Relaxed point defects in Zn2SiTe4 (I-42m)

Each is one defect in a periodic cell, named by the atoms that it adds and removes. Nearby atoms may have rearranged, and its site needn't be the most stable one. Unless it was free, the lattice is the bulk crystal's, which may come from another functional.

One Te vacancy (Si8Te31Zn16, charge +2), relaxed in r2SCAN+rVV10:
55
Lattice="-12.1802 0 0 0 -12.1802 0 -6.0901 -6.0901 11.2422" pbc="T T T"
Si -6.108 -6.115 0.016
Te -1.63 -10.731 1.236
Te -7.646 -10.613 1.28
Te -4.554 -7.654 1.293
Te -10.633 -7.648 1.276
Te -7.646 -4.563 1.299
Te -1.541 -4.564 1.26
Te -10.738 -1.613 1.265
Te -4.573 -1.534 1.258
Zn -8.832 -12.596 2.455
Zn -12.611 -8.845 2.451
Zn -3.085 -12.244 2.846
Zn -6.017 -9.207 2.827
Zn -3.061 -6.072 2.799
Zn -9.21 -6.032 2.826
Zn -6.07 -3.064 2.803
Zn -12.246 -3.09 2.859
Te -7.589 -7.588 4.286
Te -4.602 -4.607 4.329
Te -13.699 -13.697 4.356
Te -7.542 -13.68 4.378
Te -4.569 -10.709 4.381
Te -13.67 -7.548 4.374
Te -10.7 -4.573 4.382
Si -9.144 -15.207 5.63
Si -15.207 -9.147 5.624
Si -3.068 -3.062 5.614
Si -8.795 -8.8 6.029
Te -10.685 -13.597 6.83
Te -4.576 -13.69 6.916
Te -13.602 -10.672 6.854
Te -7.579 -10.708 6.949
Te -10.72 -7.596 6.926
Te -4.582 -7.594 6.879
Te -13.697 -4.567 6.919
Te -7.591 -4.572 6.896
Zn -12.181 -15.159 8.374
Zn -6.075 -15.229 8.436
Zn -15.162 -12.186 8.379
Zn -15.24 -6.077 8.425
Zn -9.202 -12.194 8.488
Zn -12.193 -9.189 8.508
Zn -5.999 -9.105 8.483
Zn -9.106 -6.034 8.459
Te -10.664 -16.695 9.906
Te -7.618 -13.713 9.946
Te -16.664 -10.659 9.934
Te -7.626 -7.637 9.939
Te -16.715 -16.716 9.963
Te -13.722 -13.732 9.951
Te -10.635 -10.641 10.031
Te -13.727 -7.615 9.951
Si -12.175 -18.243 11.204
Si -18.249 -12.167 11.208
Si -6.08 -6.08 11.201

One Te vacancy (Si8Te31Zn16, charge -2), relaxed in r2SCAN+rVV10:
55
Lattice="-12.1802 0 0 0 -12.1802 0 -6.0901 -6.0901 11.2422" pbc="T T T"
Si -6.073 -6.076 0.052
Te -7.62 -10.59 1.223
Te -10.629 -7.61 1.159
Te -1.522 -4.565 1.186
Te -4.586 -1.521 1.172
Te -1.551 -10.77 1.372
Te -4.605 -7.586 1.448
Te -7.6 -4.611 1.434
Te -10.764 -1.512 1.435
Zn -12.54 -8.751 2.385
Zn -8.795 -12.46 2.489
Zn -3.154 -12.309 2.842
Zn -3.002 -5.972 2.811
Zn -5.997 -3.008 2.802
Zn -6.22 -9.105 2.909
Zn -9.136 -6.248 2.872
Zn -12.311 -3.16 2.863
Te -4.576 -10.662 4.32
Te -13.633 -7.519 4.345
Te -10.655 -4.596 4.323
Te -13.739 -13.725 4.387
Te -7.519 -13.658 4.365
Te -4.548 -4.532 4.401
Te -7.741 -7.733 4.501
Si -9.436 -9.463 5.576
Si -15.178 -9.139 5.567
Si -9.129 -3.032 5.584
Si -15.243 -15.203 5.784
Te -10.66 -13.571 6.744
Te -13.542 -10.657 6.756
Te -4.57 -7.576 6.77
Te -7.573 -4.585 6.824
Te -13.654 -4.559 7.04
Te -4.59 -13.62 7.068
Te -7.587 -10.668 7.064
Te -10.647 -7.606 7.05
Zn -12.016 -15.128 8.425
Zn -15.12 -11.991 8.435
Zn -5.931 -9.149 8.432
Zn -15.215 -6.223 8.448
Zn -6.214 -15.218 8.483
Zn -9.075 -12.296 8.471
Zn -12.249 -9.087 8.488
Zn -9.133 -5.996 8.455
Te -16.719 -16.745 9.906
Te -13.663 -13.665 9.919
Te -10.662 -10.69 9.929
Te -7.548 -7.595 9.896
Te -10.405 -16.47 10.002
Te -16.378 -10.319 10.008
Te -7.898 -14.012 10.061
Te -13.975 -7.884 10.055
Si -6.066 -12.148 10.883
Si -12.195 -6.046 10.949
Si -18.241 -18.251 11.219

One Te vacancy (Si8Te31Zn16, charge +1, atomic moments summing to 0.5 μB), relaxed in r2SCAN+rVV10:
55
Lattice="-12.1802 0 0 0 -12.1802 0 -6.0901 -6.0901 11.2422" pbc="T T T"
Si -6.083 -6.089 0.004
Te -1.611 -10.721 1.246
Te -7.646 -10.607 1.296
Te -10.619 -7.638 1.29
Te -4.557 -7.641 1.3
Te -7.64 -4.562 1.291
Te -1.535 -4.562 1.264
Te -10.723 -1.588 1.294
Te -4.577 -1.533 1.266
Zn -8.822 -12.572 2.501
Zn -12.598 -8.828 2.463
Zn -3.082 -12.238 2.846
Zn -3.06 -6.07 2.806
Zn -6.076 -3.071 2.805
Zn -6.081 -9.119 2.858
Zn -9.118 -6.084 2.856
Zn -12.237 -3.095 2.863
Te -4.568 -10.676 4.345
Te -4.595 -4.596 4.345
Te -13.688 -13.688 4.359
Te -7.535 -13.698 4.398
Te -7.602 -7.603 4.376
Te -13.677 -7.546 4.384
Te -10.669 -4.583 4.357
Si -9.141 -15.227 5.647
Si -3.06 -15.227 5.628
Si -15.216 -9.145 5.633
Si -9.141 -9.145 5.664
Te -4.577 -13.666 6.912
Te -10.663 -13.612 6.86
Te -13.611 -10.66 6.869
Te -7.575 -10.679 6.936
Te -10.673 -7.578 6.94
Te -4.582 -7.596 6.898
Te -13.688 -4.571 6.907
Te -7.589 -4.572 6.933
Zn -12.179 -15.17 8.383
Zn -6.074 -15.202 8.444
Zn -15.173 -12.166 8.399
Zn -6.065 -9.129 8.449
Zn -15.213 -6.093 8.427
Zn -9.12 -12.164 8.45
Zn -12.162 -9.119 8.456
Zn -9.125 -6.082 8.457
Te -10.664 -16.703 9.919
Te -16.679 -10.63 9.938
Te -16.701 -16.715 9.95
Te -13.71 -13.716 9.953
Te -7.612 -13.712 9.976
Te -10.633 -10.638 9.977
Te -13.727 -7.624 9.972
Te -7.613 -7.628 9.961
Si -12.184 -18.238 11.216
Si -18.233 -12.164 11.217
Si -18.246 -6.072 11.203

One Te vacancy (Si8Te31Zn16, charge -3, atomic moments summing to 0.5 μB), relaxed in r2SCAN+rVV10:
55
Lattice="-12.1802 0 0 0 -12.1802 0 -6.0901 -6.0901 11.2422" pbc="T T T"
Si -12.15 -12.152 0.045
Si -6.079 -6.077 0.113
Te -7.616 -10.586 1.135
Te -10.611 -7.618 1.102
Te -1.527 -4.555 1.112
Te -4.557 -1.531 1.111
Te -1.547 -10.746 1.45
Te -4.608 -7.591 1.516
Te -7.603 -4.6 1.5
Te -10.751 -1.493 1.52
Zn -12.534 -8.673 2.391
Zn -8.688 -12.474 2.471
Zn -2.927 -5.969 2.812
Zn -5.977 -2.938 2.81
Zn -3.216 -12.313 2.855
Zn -6.225 -9.212 2.911
Zn -9.206 -6.248 2.887
Zn -12.306 -3.244 2.864
Te -13.746 -13.751 4.357
Te -7.375 -13.522 4.398
Te -4.705 -10.806 4.383
Te -13.503 -7.401 4.381
Te -10.785 -4.739 4.384
Te -4.524 -4.522 4.372
Te -7.77 -7.78 4.461
Si -3.007 -9.134 5.449
Si -9.125 -3.023 5.454
Si -9.459 -9.462 5.614
Si -15.24 -15.205 5.785
Te -10.658 -13.57 6.712
Te -13.551 -10.659 6.713
Te -4.587 -7.577 6.727
Te -7.569 -4.582 6.765
Te -4.567 -13.641 7.115
Te -7.617 -10.635 7.127
Te -10.637 -7.615 7.117
Te -13.684 -4.545 7.097
Zn -11.994 -15.095 8.413
Zn -15.096 -11.955 8.427
Zn -5.913 -9.103 8.434
Zn -15.264 -6.26 8.435
Zn -9.101 -5.949 8.439
Zn -6.239 -15.258 8.464
Zn -9.121 -12.311 8.468
Zn -12.289 -9.129 8.478
Te -16.741 -16.763 9.916
Te -13.651 -13.642 9.929
Te -7.536 -7.555 9.916
Te -10.385 -16.442 9.998
Te -7.899 -14.013 10.048
Te -10.688 -10.703 9.952
Te -16.379 -10.308 10.016
Te -13.99 -7.891 10.047
Si -6.058 -12.156 10.849
Si -12.175 -6.054 10.898

One Zn vacancy (Si8Te32Zn15, charge -2), relaxed in r2SCAN+rVV10:
55
Lattice="-12.1802 0 0 0 -12.1802 0 -6.0901 -6.0901 11.2422" pbc="T T T"
Si -6.07 -12.155 0
Si -12.123 -6.072 0.063
Si -0.048 -0.028 0.051
Te -7.64 -10.662 1.284
Te -4.562 -7.609 1.294
Te -7.634 -4.55 1.27
Te -1.569 -4.514 1.267
Te -10.616 -1.592 1.262
Te -4.541 -1.524 1.288
Te -1.317 -10.63 1.469
Te -10.837 -7.635 1.481
Zn -3.02 -12.101 2.752
Zn -6.105 -9.136 2.813
Zn -9.142 -6.15 2.755
Zn -12.185 -3.049 2.807
Zn -6.087 -3.048 2.807
Zn -9.224 -12.17 2.856
Zn -2.964 -6.117 2.858
Te -10.697 -10.458 4.126
Te -13.664 -7.805 4.146
Te -13.708 -13.683 4.324
Te -7.602 -13.674 4.318
Te -4.614 -10.696 4.336
Te -7.554 -7.559 4.35
Te -10.646 -4.581 4.33
Te -4.565 -4.595 4.324
Si -9.128 -9.173 5.546
Si -9.146 -15.2 5.614
Si -3.053 -9.089 5.558
Si -15.208 -3.058 5.618
Te -4.571 -13.711 6.922
Te -10.68 -13.639 6.891
Te -13.705 -10.662 6.864
Te -7.593 -10.675 6.905
Te -10.665 -7.612 6.86
Te -4.584 -7.583 6.911
Te -13.665 -4.61 6.895
Te -7.615 -4.549 6.93
Zn -12.169 -15.216 8.433
Zn -9.099 -12.19 8.445
Zn -15.218 -12.149 8.419
Zn -12.179 -9.139 8.379
Zn -6.097 -9.13 8.416
Zn -15.244 -6.073 8.438
Zn -9.15 -6.119 8.418
Zn -6.085 -15.224 8.484
Te -10.659 -10.65 9.932
Te -16.733 -10.627 9.932
Te -7.642 -7.65 9.935
Te -13.681 -7.606 9.931
Te -16.752 -16.759 9.992
Te -10.595 -16.713 9.962
Te -13.749 -13.726 9.958
Te -7.6 -13.7 10.001
Si -12.189 -12.19 11.234

One Zn vacancy (Si8Te32Zn15, charge -1, atomic moments summing to 0.6 μB), relaxed in r2SCAN+rVV10:
55
Lattice="-12.1802 0 0 0 -12.1802 0 -6.0901 -6.0901 11.2422" pbc="T T T"
Si -6.076 -12.162 0.002
Si -6.113 -6.106 0
Si -12.2 -12.192 0.065
Si -12.154 -6.072 0.055
Te -7.639 -10.661 1.295
Te -4.559 -7.621 1.282
Te -7.654 -4.547 1.269
Te -1.565 -4.504 1.27
Te -10.61 -1.587 1.275
Te -4.539 -1.535 1.278
Te -1.363 -10.624 1.449
Te -10.832 -7.646 1.486
Zn -3.027 -12.123 2.749
Zn -6.105 -9.13 2.809
Zn -9.145 -6.127 2.775
Zn -2.995 -6.101 2.831
Zn -12.181 -3.04 2.815
Zn -6.099 -3.043 2.797
Zn -9.221 -12.171 2.868
Te -10.697 -10.427 4.12
Te -13.627 -7.703 4.183
Te -13.712 -13.685 4.327
Te -7.603 -13.667 4.328
Te -4.603 -10.69 4.326
Te -7.553 -7.557 4.348
Te -10.655 -4.573 4.342
Te -4.589 -4.602 4.317
Si -3.015 -9.127 5.538
Si -9.138 -15.2 5.625
Si -9.122 -9.154 5.563
Si -3.042 -3.065 5.602
Te -4.583 -13.714 6.902
Te -10.692 -13.64 6.889
Te -13.674 -10.675 6.867
Te -7.598 -10.673 6.916
Te -10.666 -7.602 6.873
Te -4.555 -7.602 6.883
Te -13.685 -4.623 6.889
Te -7.603 -4.553 6.929
Zn -12.179 -15.232 8.423
Zn -15.222 -12.171 8.4
Zn -9.108 -12.199 8.446
Zn -12.173 -9.135 8.391
Zn -6.063 -9.147 8.413
Zn -15.246 -6.09 8.441
Zn -9.138 -6.111 8.419
Zn -6.082 -15.223 8.48
Te -16.718 -10.65 9.946
Te -10.669 -10.666 9.938
Te -13.688 -7.612 9.938
Te -7.605 -7.626 9.931
Te -16.738 -16.746 9.993
Te -10.608 -16.719 9.957
Te -13.765 -13.739 9.96
Te -7.609 -13.713 10

One Si vacancy (Si7Te32Zn16, charge -4), relaxed in r2SCAN+rVV10:
55
Lattice="-12.1802 0 0 0 -12.1802 0 -6.0901 -6.0901 11.2422" pbc="T T T"
Si -6.092 -12.175 0.003
Si -12.18 -6.084 0.003
Si -6.084 -6.094 0.009
Te -1.563 -10.608 1.203
Te -4.487 -7.69 1.232
Te -7.686 -4.492 1.216
Te -10.657 -1.522 1.181
Te -7.624 -10.693 1.355
Te -10.693 -7.611 1.352
Te -1.485 -4.56 1.359
Te -4.571 -1.48 1.36
Zn -9.198 -12.396 2.755
Zn -3.005 -11.959 2.76
Zn -12.391 -9.169 2.762
Zn -6.045 -9.152 2.803
Zn -3.026 -6.136 2.81
Zn -9.141 -6.044 2.797
Zn -11.962 -2.984 2.754
Zn -6.138 -3.038 2.801
Te -13.703 -13.696 4.202
Te -10.659 -10.651 4.205
Te -7.578 -7.583 4.3
Te -4.594 -4.596 4.304
Te -7.587 -13.715 4.409
Te -4.604 -10.65 4.424
Te -13.71 -7.58 4.429
Te -10.64 -4.592 4.407
Si -9.157 -9.161 5.542
Si -3.013 -3.016 5.541
Si -9.101 -15.257 5.71
Si -15.261 -9.102 5.709
Te -4.561 -13.667 6.818
Te -7.617 -10.696 6.822
Te -10.689 -7.613 6.814
Te -13.662 -4.561 6.82
Te -10.691 -13.668 6.927
Te -13.676 -10.676 6.944
Te -4.584 -7.593 7.027
Te -7.6 -4.574 7.052
Zn -12.215 -15.239 8.436
Zn -15.234 -12.226 8.441
Zn -9.116 -12.15 8.439
Zn -12.124 -9.118 8.444
Zn -5.849 -15.283 8.49
Zn -6.291 -9.091 8.48
Zn -9.073 -6.321 8.488
Zn -15.268 -5.881 8.48
Te -10.648 -16.798 9.88
Te -7.555 -13.715 9.884
Te -16.783 -10.657 9.884
Te -13.7 -7.57 9.884
Te -13.753 -13.764 10.012
Te -10.59 -10.607 10.011
Te -7.694 -7.724 10.047
Te -16.654 -16.686 10.053

One Si vacancy (Si7Te32Zn16, charge -3, atomic moments summing to 0.6 μB), loosely relaxed in r2SCAN+rVV10:
55
Lattice="-12.1802 0 0 0 -12.1802 0 -6.0901 -6.0901 11.2422" pbc="T T T"
Si -6.09 -6.09 0.075
Te -4.472 -7.703 1.248
Te -7.704 -4.468 1.232
Te -7.639 -10.673 1.286
Te -1.707 -10.47 1.31
Te -10.679 -7.637 1.293
Te -1.501 -4.535 1.287
Te -10.497 -1.68 1.273
Te -4.541 -1.499 1.291
Zn -9.145 -12.349 2.77
Zn -3.049 -12.009 2.795
Zn -6.05 -9.174 2.8
Zn -12.343 -9.136 2.798
Zn -3.003 -6.122 2.8
Zn -9.166 -6.049 2.788
Zn -12.005 -3.032 2.772
Zn -6.126 -3.006 2.794
Te -13.705 -13.705 4.215
Te -10.65 -10.655 4.224
Te -7.578 -7.579 4.281
Te -4.597 -4.597 4.286
Te -7.552 -13.679 4.431
Te -4.651 -10.699 4.448
Te -13.661 -7.53 4.442
Te -10.676 -4.631 4.429
Si -9.144 -9.145 5.547
Si -3.029 -3.029 5.547
Si -3.059 -9.12 5.622
Si -9.119 -3.06 5.642
Te -10.697 -13.66 6.868
Te -4.554 -13.717 6.901
Te -13.673 -10.684 6.885
Te -7.638 -10.641 6.918
Te -10.64 -7.627 6.904
Te -4.565 -7.619 6.939
Te -13.718 -4.538 6.923
Te -7.622 -4.557 6.972
Zn -12.17 -15.2 8.439
Zn -15.202 -12.2 8.427
Zn -9.157 -12.183 8.435
Zn -12.16 -9.158 8.431
Zn -5.917 -15.325 8.494
Zn -6.233 -9.04 8.483
Zn -9.033 -6.263 8.495
Zn -15.324 -5.949 8.479
Te -10.637 -16.784 9.88
Te -7.576 -13.719 9.88
Te -16.772 -10.655 9.871
Te -13.707 -7.586 9.872
Te -13.716 -13.729 9.995
Te -10.631 -10.644 9.996
Te -17.028 -17.047 10.055
Te -7.31 -7.329 10.057
Si -6.089 -12.178 11.218
Si -12.181 -6.089 11.217

One interstitial Te atom (Si8Te33Zn16, charge -2), relaxed in r2SCAN+rVV10:
57
Lattice="-12.1802 0 0 0 -12.1802 0 -6.0901 -6.0901 11.2422" pbc="T T T"
Te -8.024 -10.254 1.148
Te -10.62 -7.631 1.167
Te -1.46 -4.634 1.233
Te -1.459 -10.76 1.357
Te -4.558 -7.597 1.366
Te -7.507 -4.572 1.362
Te -3.914 -2.167 1.35
Te -10.625 -1.542 1.367
Te -5.939 -12.491 1.558
Zn -6.194 -9.191 2.726
Zn -2.829 -12.479 2.845
Zn -9.052 -12.101 2.767
Zn -12.066 -9.143 2.764
Zn -9.121 -6.162 2.758
Zn -2.939 -6.093 2.842
Zn -12.159 -3.154 2.82
Zn -5.791 -3.239 2.882
Te -4.475 -10.741 4.131
Te -7.563 -13.827 4.239
Te -13.587 -7.648 4.318
Te -10.645 -4.693 4.326
Te -10.62 -10.669 4.38
Te -7.607 -7.64 4.361
Te -13.514 -13.826 4.519
Te -4.438 -4.736 4.55
Si -2.99 -9.234 5.515
Si -9.078 -3.134 5.578
Si -9.108 -9.154 5.716
Si -15.118 -3.127 5.767
Te -10.59 -13.669 6.744
Te -4.624 -7.707 6.686
Te -13.621 -10.767 6.787
Te -7.526 -4.676 6.829
Te -4.55 -13.715 6.942
Te -7.526 -10.733 6.94
Te -10.657 -7.615 7.018
Te -13.605 -4.65 7.095
Zn -15.286 -6.334 8.318
Zn -6.138 -15.271 8.412
Zn -11.958 -15.169 8.401
Zn -9.071 -12.329 8.407
Zn -15.185 -12.124 8.411
Zn -12.296 -9.174 8.426
Zn -5.939 -9.185 8.406
Zn -9.116 -5.996 8.473
Te -16.724 -16.845 9.822
Te -10.623 -10.709 9.84
Te -13.623 -13.695 9.865
Te -14.066 -7.979 9.889
Te -7.534 -7.643 9.863
Te -10.31 -16.416 9.959
Te -7.753 -13.949 10.001
Te -16.495 -10.501 9.995
Si -12.688 -17.779 10.5
Si -6.048 -12.214 11.013
Si -12.125 -12.183 11.223
Si -18.214 -6.143 11.222

One interstitial Te atom (Si8Te33Zn16, charge -1, atomic moments summing to 0.5 μB), loosely relaxed in r2SCAN+rVV10:
57
Lattice="-12.1802 0 0 0 -12.1802 0 -6.0901 -6.0901 11.2422" pbc="T T T"
Te -8.058 -10.214 1.235
Te -10.617 -7.633 1.215
Te -1.477 -10.755 1.288
Te -4.525 -7.62 1.295
Te -1.475 -4.604 1.294
Te -7.512 -4.545 1.303
Te -10.59 -1.561 1.297
Te -3.942 -2.131 1.388
Te -5.965 -12.495 1.68
Zn -6.135 -9.167 2.729
Zn -9.075 -12.149 2.781
Zn -12.115 -9.174 2.762
Zn -9.072 -6.128 2.76
Zn -2.97 -6.138 2.849
Zn -12.104 -3.108 2.832
Zn -2.8 -12.433 2.855
Zn -5.841 -3.257 2.906
Te -4.456 -10.719 4.161
Te -7.596 -13.854 4.288
Te -13.584 -7.648 4.329
Te -7.561 -7.613 4.342
Te -10.643 -4.704 4.326
Te -10.653 -10.699 4.357
Te -13.487 -13.793 4.509
Te -4.461 -4.76 4.537
Si -15.159 -9.218 5.551
Si -9.09 -9.168 5.619
Si -9.111 -3.15 5.622
Si -15.119 -3.123 5.698
Te -10.601 -13.685 6.815
Te -13.63 -10.751 6.85
Te -7.527 -10.748 6.847
Te -4.607 -7.711 6.757
Te -4.542 -13.719 6.875
Te -10.628 -7.632 6.91
Te -7.545 -4.665 6.886
Te -13.615 -4.642 7.017
Zn -15.277 -6.261 8.309
Zn -6.081 -15.251 8.388
Zn -12.035 -15.189 8.395
Zn -9.065 -12.255 8.381
Zn -15.195 -12.191 8.4
Zn -12.181 -9.171 8.375
Zn -6.021 -9.213 8.376
Zn -9.109 -6.106 8.435
Te -16.708 -16.819 9.84
Te -13.849 -7.801 9.832
Te -10.479 -16.625 9.917
Te -13.641 -13.714 9.895
Te -10.59 -10.685 9.857
Te -7.561 -7.692 9.887
Te -7.621 -13.796 9.952
Te -16.65 -10.642 9.952
Si -12.729 -17.745 10.675
Si -12.117 -12.179 11.202
Si -6.06 -12.204 11.177
Si -18.214 -6.156 11.188

One interstitial Zn atom (Si8Te32Zn17, charge +2), relaxed in r2SCAN+rVV10:
57
Lattice="-12.1802 0 0 0 -12.1802 0 -6.0901 -6.0901 11.2422" pbc="T T T"
Zn -3.059 -3.062 0.039
Si -12.192 -12.191 0.088
Si -6.107 -6.105 0.091
Te -7.631 -10.668 1.3
Te -1.584 -10.648 1.305
Te -4.542 -7.653 1.308
Te -10.668 -7.631 1.311
Te -7.658 -4.537 1.303
Te -10.649 -1.577 1.313
Te -1.494 -4.632 1.474
Te -4.633 -1.493 1.482
Zn -9.147 -12.194 2.836
Zn -6.1 -9.158 2.833
Zn -12.202 -9.149 2.834
Zn -9.143 -6.104 2.835
Zn -2.981 -12.14 2.93
Zn -3.143 -6.173 2.936
Zn -6.176 -3.142 2.936
Zn -12.138 -2.982 2.931
Te -10.694 -10.692 4.341
Te -7.599 -7.611 4.341
Te -13.69 -13.694 4.431
Te -7.62 -13.692 4.381
Te -4.608 -10.688 4.378
Te -13.692 -7.622 4.38
Te -10.677 -4.608 4.37
Te -4.611 -4.615 4.429
Si -9.151 -9.146 5.611
Si -15.241 -15.244 5.695
Si -9.159 -15.237 5.656
Si -3.062 -9.151 5.653
Te -10.71 -13.698 6.926
Te -13.705 -10.694 6.93
Te -7.598 -10.693 6.881
Te -10.703 -7.59 6.875
Te -4.592 -7.593 6.924
Te -7.607 -4.585 6.933
Te -4.598 -13.692 6.965
Te -13.693 -4.597 6.973
Zn -9.067 -12.258 8.373
Zn -6.03 -9.233 8.379
Zn -12.253 -9.065 8.375
Zn -9.239 -6.032 8.38
Zn -12.189 -15.228 8.486
Zn -6.094 -15.246 8.475
Zn -15.225 -12.195 8.479
Zn -15.243 -6.106 8.476
Te -10.708 -10.708 9.822
Te -7.593 -7.591 9.821
Te -16.766 -16.775 10.009
Te -10.633 -16.73 10.008
Te -13.705 -13.709 10.015
Te -7.659 -13.746 9.993
Te -16.73 -10.64 10.004
Te -13.742 -7.666 9.993
Si -6.088 -12.214 11.219
Si -12.209 -6.092 11.216

One interstitial Zn atom (Si8Te32Zn17, charge +1, atomic moments summing to 0.5 μB), relaxed in r2SCAN+rVV10:
57
Lattice="-12.1802 0 0 0 -12.1802 0 -6.0901 -6.0901 11.2422" pbc="T T T"
Zn -3.065 -3.057 0.031
Te -1.564 -10.617 1.287
Te -4.572 -7.664 1.262
Te -7.677 -4.553 1.3
Te -10.634 -1.549 1.261
Te -7.597 -10.701 1.362
Te -10.708 -7.597 1.383
Te -1.495 -4.623 1.492
Te -4.619 -1.488 1.507
Zn -9.164 -12.233 2.84
Zn -6.067 -9.133 2.841
Zn -2.946 -12.097 2.924
Zn -12.243 -9.153 2.865
Zn -3.177 -6.19 2.896
Zn -9.141 -6.071 2.864
Zn -6.188 -3.159 2.923
Zn -12.109 -2.941 2.899
Te -10.693 -10.697 4.338
Te -7.597 -7.609 4.345
Te -13.68 -13.686 4.416
Te -7.634 -13.712 4.395
Te -4.59 -10.666 4.394
Te -13.729 -7.61 4.393
Te -10.685 -4.579 4.388
Te -4.614 -4.62 4.414
Si -9.136 -9.164 5.603
Si -9.162 -15.237 5.701
Si -15.247 -9.139 5.702
Si -15.23 -3.071 5.665
Te -10.701 -7.599 6.829
Te -4.618 -13.681 6.873
Te -7.578 -10.719 6.853
Te -13.669 -4.626 6.901
Te -10.714 -13.701 6.98
Te -13.714 -10.696 6.976
Te -4.6 -7.586 6.983
Te -7.601 -4.583 6.978
Zn -9.075 -12.209 8.395
Zn -6.091 -9.227 8.4
Zn -12.198 -9.076 8.384
Zn -9.223 -6.102 8.383
Zn -12.245 -15.255 8.49
Zn -6.025 -15.23 8.477
Zn -15.247 -12.27 8.472
Zn -15.219 -6.054 8.487
Te -10.688 -10.69 9.863
Te -7.612 -7.613 9.864
Te -10.64 -16.764 9.976
Te -16.572 -16.592 10.028
Te -13.891 -13.903 10.028
Te -7.639 -13.734 9.971
Te -16.745 -10.664 9.972
Te -13.719 -7.661 9.976
Si -18.203 -18.178 11.232
Si -12.305 -12.274 11.235
Si -6.098 -12.203 11.233
Si -12.195 -6.106 11.232

One interstitial Si atom (Si9Te32Zn16, charge +4), relaxed in r2SCAN+rVV10:
57
Lattice="-12.1802 0 0 0 -12.1802 0 -6.0901 -6.0901 11.2422" pbc="T T T"
Si -12.169 -12.169 0.125
Si -6.103 -6.102 0.125
Te -7.577 -10.697 1.284
Te -1.594 -10.622 1.268
Te -4.508 -7.651 1.274
Te -10.707 -7.565 1.295
Te -7.655 -4.505 1.271
Te -10.622 -1.587 1.275
Te -1.52 -4.566 1.433
Te -4.573 -1.513 1.439
Zn -9.131 -12.207 2.81
Zn -12.205 -9.147 2.805
Zn -6.068 -9.141 2.811
Zn -9.127 -6.072 2.815
Zn -3.187 -6.176 2.948
Zn -6.173 -3.191 2.947
Zn -2.901 -12.097 2.958
Zn -12.093 -2.902 2.957
Te -10.681 -10.69 4.287
Te -13.671 -7.593 4.345
Te -7.577 -7.59 4.293
Te -10.679 -4.601 4.349
Te -7.579 -13.674 4.354
Te -4.602 -10.691 4.358
Te -4.603 -4.608 4.448
Te -13.668 -13.673 4.453
Si -9.135 -9.136 5.539
Si -9.141 -15.222 5.619
Si -3.05 -9.13 5.617
Si -15.227 -15.23 5.703
Te -7.575 -10.697 6.787
Te -10.7 -7.567 6.774
Te -10.697 -13.671 6.887
Te -13.681 -10.677 6.893
Te -4.605 -7.578 6.885
Te -7.593 -4.595 6.89
Te -4.595 -13.675 6.952
Te -13.675 -4.597 6.955
Zn -8.993 -12.265 8.29
Zn -6.008 -9.282 8.29
Zn -12.263 -8.978 8.285
Zn -9.289 -6.007 8.29
Zn -12.166 -15.217 8.437
Zn -6.106 -15.238 8.43
Zn -15.215 -12.167 8.438
Zn -15.24 -6.105 8.43
Te -10.663 -10.65 9.794
Te -7.621 -7.608 9.795
Te -16.796 -16.799 9.968
Te -10.602 -16.708 9.963
Te -13.653 -13.658 9.972
Te -7.666 -13.743 9.962
Te -16.71 -10.603 9.965
Te -13.744 -7.665 9.958
Si -6.071 -12.201 11.113
Si -12.204 -6.067 11.11
Si -9.14 -9.131 11.239

One interstitial Si atom (Si9Te32Zn16, charge +3, atomic moments summing to 0.5 μB), relaxed in r2SCAN+rVV10:
57
Lattice="-12.1802 0 0 0 -12.1802 0 -6.0901 -6.0901 11.2422" pbc="T T T"
Si -12.053 -12.052 0.087
Si -6.22 -6.219 0.086
Te -7.543 -10.726 1.317
Te -1.548 -10.593 1.268
Te -4.547 -7.679 1.265
Te -10.732 -7.539 1.328
Te -7.68 -4.544 1.266
Te -10.594 -1.545 1.267
Te -1.559 -4.544 1.394
Te -4.553 -1.547 1.417
Zn -9.122 -12.206 2.833
Zn -12.208 -9.125 2.839
Zn -6.068 -9.144 2.834
Zn -9.143 -6.067 2.839
Zn -2.898 -12.103 2.905
Zn -3.193 -6.174 2.901
Zn -6.175 -3.2 2.913
Zn -12.104 -2.908 2.894
Te -10.676 -10.682 4.306
Te -4.571 -10.68 4.35
Te -7.586 -7.59 4.31
Te -10.69 -4.58 4.347
Te -13.659 -13.67 4.414
Te -7.592 -13.702 4.355
Te -13.692 -7.58 4.351
Te -4.608 -4.62 4.422
Si -9.151 -15.223 5.643
Si -15.229 -9.123 5.642
Si -9.13 -9.139 5.569
Si -15.226 -15.229 5.653
Te -10.713 -13.672 6.902
Te -4.607 -13.669 6.881
Te -13.689 -10.692 6.899
Te -7.592 -10.678 6.865
Te -10.671 -7.598 6.857
Te -4.594 -7.561 6.907
Te -13.671 -4.602 6.895
Te -7.58 -4.58 6.9
Zn -9.055 -12.249 8.339
Zn -6.018 -9.221 8.341
Zn -12.244 -9.054 8.334
Zn -9.221 -6.019 8.335
Zn -12.208 -15.231 8.431
Zn -6.06 -15.222 8.428
Zn -15.235 -12.209 8.423
Zn -15.218 -6.064 8.438
Te -10.812 -10.808 9.83
Te -7.463 -7.459 9.827
Te -10.616 -16.715 9.953
Te -16.644 -16.646 9.983
Te -13.807 -13.805 9.978
Te -7.65 -13.734 9.952
Te -16.714 -10.622 9.955
Te -13.729 -7.657 9.952
Si -6.097 -12.175 11.139
Si -9.146 -9.125 11.062
Si -12.173 -6.097 11.138
